Relaxed structures: P4/mmm MnGa(001) on F-43m ZnS(100)

4 cells of MnGa(001) on 2 of ZnS(100), with [010] along [001]; the film is strained by −2.9% and −2.9% in the plane and +3.2% along its normal. The learned potential PET-MAD placed the film on the substrate, for up to three pairs of terminations. DFT then relaxed up to 6 Å on each side of the interface, with the rest of the substrate held and the rest of the film rigid, and the same atoms of each slab alone.

The interface (16 Ga, 16 Mn, 14 S and 14 Zn atoms), relaxed in r2SCAN+rVV10:
60
Lattice="3.7975 3.7975 0 -3.7975 3.7975 0 0 0 48" pbc="T T F"
S -0.004 1.899 7.428
Zn -0.004 0.452 9.037
Zn -0.002 3.349 9.035
S -1.901 3.801 10.299
S 1.893 3.801 10.3
Zn -1.876 5.699 11.653
Zn 1.87 5.699 11.655
S -0.003 1.899 12.981
S -0.003 5.697 13.009
Zn 0 0 14.336
Zn 0 3.797 14.336
S -1.899 3.798 15.678
S 1.899 3.797 15.678
Zn -1.899 1.899 17.021
Zn 1.899 1.899 17.021
S 0 1.899 18.364
S 0 5.696 18.364
Zn 0 0 19.706
Zn 0 3.797 19.706
S -1.898 3.86 21.034
S 1.899 3.808 21.063
Zn -1.895 1.962 22.333
Zn 1.903 1.915 22.451
S -0.062 1.952 23.742
S 0.071 5.75 23.741
Zn 0.267 3.799 25.187
Zn 3.54 3.799 25.187
S -1.893 5.134 26.073
Mn 1.905 3.309 27.342
Mn -0.003 1.397 27.451
Mn -1.891 3.31 27.482
Mn 0.017 5.195 27.45
Ga 1.906 5.205 29.247
Ga 0.025 3.314 29.287
Ga -1.891 5.234 29.332
Ga -0.01 7.112 29.287
Mn 0.008 1.427 31.148
Mn -1.891 3.33 31.145
Mn 0.007 5.224 31.148
Mn 1.906 3.326 31.17
Ga 0.008 3.329 33.005
Ga -1.891 5.228 33.005
Ga 1.906 5.228 33.005
Ga 0.008 7.126 33.005
Mn 0.008 1.43 34.885
Mn -1.891 3.329 34.885
Mn 1.906 3.329 34.885
Mn 0.008 5.228 34.885
Ga 0.008 3.329 36.764
Ga -1.891 5.228 36.764
Ga 1.906 5.228 36.764
Ga 0.008 7.126 36.764
Mn 0.008 1.43 38.643
Mn -1.891 3.329 38.643
Mn 1.906 3.329 38.643
Mn 0.008 5.228 38.643
Ga 0.008 3.329 40.522
Ga -1.891 5.228 40.522
Ga 1.906 5.228 40.522
Ga 0.008 7.126 40.522

The strained slab of P4/mmm MnGa(001) alone (16 Ga and 16 Mn atoms), relaxed in r2SCAN+rVV10:
32
Lattice="3.7975 3.7975 0 -3.7975 3.7975 0 0 0 26.88" pbc="T T F"
Mn 0.008 1.472 6.873
Mn -1.89 3.371 6.873
Mn 1.907 3.371 6.873
Mn 0.008 5.27 6.873
Ga 0.008 3.371 8.774
Ga -1.89 5.27 8.774
Ga 1.907 5.27 8.774
Ga 0.008 7.168 8.774
Mn 0.008 1.472 10.638
Mn -1.89 3.371 10.638
Mn 1.907 3.371 10.638
Mn 0.008 5.27 10.638
Ga 0.008 3.371 12.5
Ga -1.89 5.27 12.5
Ga 1.907 5.27 12.5
Ga 0.008 7.169 12.5
Mn 0.008 1.472 14.38
Mn -1.89 3.371 14.38
Mn 1.907 3.371 14.38
Mn 0.008 5.27 14.38
Ga 0.008 3.371 16.259
Ga -1.89 5.27 16.259
Ga 1.907 5.27 16.259
Ga 0.008 7.169 16.259
Mn 0.008 1.472 18.138
Mn -1.89 3.371 18.138
Mn 1.907 3.371 18.138
Mn 0.008 5.27 18.138
Ga 0.008 3.371 20.017
Ga -1.89 5.27 20.017
Ga 1.907 5.27 20.017
Ga 0.008 7.169 20.017

The interface (16 Ga, 16 Mn, 14 S and 14 Zn atoms), relaxed in r2SCAN+rVV10:
60
Lattice="3.7975 3.7975 0 -3.7975 3.7975 0 0 0 46.08" pbc="T T F"
Zn 1.893 1.901 7.063
S -0.215 1.901 7.264
S 0.205 5.699 7.26
Zn -0.002 0.001 8.65
Zn -0.002 3.801 8.65
S -1.901 3.815 10.002
S 1.896 3.783 10.001
Zn -1.898 1.899 11.341
Zn 1.899 1.901 11.362
S 0 1.899 12.684
S 0 5.696 12.684
Zn 0 0 14.027
Zn 0 3.797 14.027
S -1.899 3.798 15.369
S 1.899 3.797 15.369
Zn -1.899 1.899 16.712
Zn 1.899 1.899 16.712
S 0 1.899 18.055
S 0 5.696 18.055
Zn -0.006 3.797 19.376
Zn 3.794 3.797 19.402
S -1.885 3.794 20.726
S 1.875 3.794 20.722
Zn 1.892 1.898 22.069
Zn 1.892 5.689 22.07
S -0.007 1.662 23.404
S -0.007 5.92 23.405
Zn -0.05 3.79 24.18
Mn -0.05 1.936 25.872
Mn -0.05 5.641 25.873
Mn -1.983 3.788 25.988
Mn 1.883 3.788 25.993
Ga 1.848 1.889 27.752
Ga -0.052 3.788 27.772
Ga 3.748 3.788 27.75
Ga 1.849 5.687 27.752
Mn -0.051 1.895 29.628
Mn -1.956 3.788 29.605
Mn 1.854 3.788 29.604
Mn -0.051 5.681 29.628
Ga 1.848 1.889 31.456
Ga -0.051 3.788 31.456
Ga 3.746 3.788 31.456
Ga 1.848 5.687 31.456
Mn -0.051 1.889 33.336
Mn -1.95 3.788 33.336
Mn 1.848 3.788 33.336
Mn -0.051 5.687 33.336
Ga 1.848 1.889 35.215
Ga -0.051 3.788 35.215
Ga 3.746 3.788 35.215
Ga 1.848 5.687 35.215
Mn -0.051 1.889 37.094
Mn -1.95 3.788 37.094
Mn 1.848 3.788 37.094
Mn -0.051 5.687 37.094
Ga 1.848 1.889 38.973
Ga -0.051 3.788 38.973
Ga 3.746 3.788 38.973
Ga 1.848 5.687 38.973
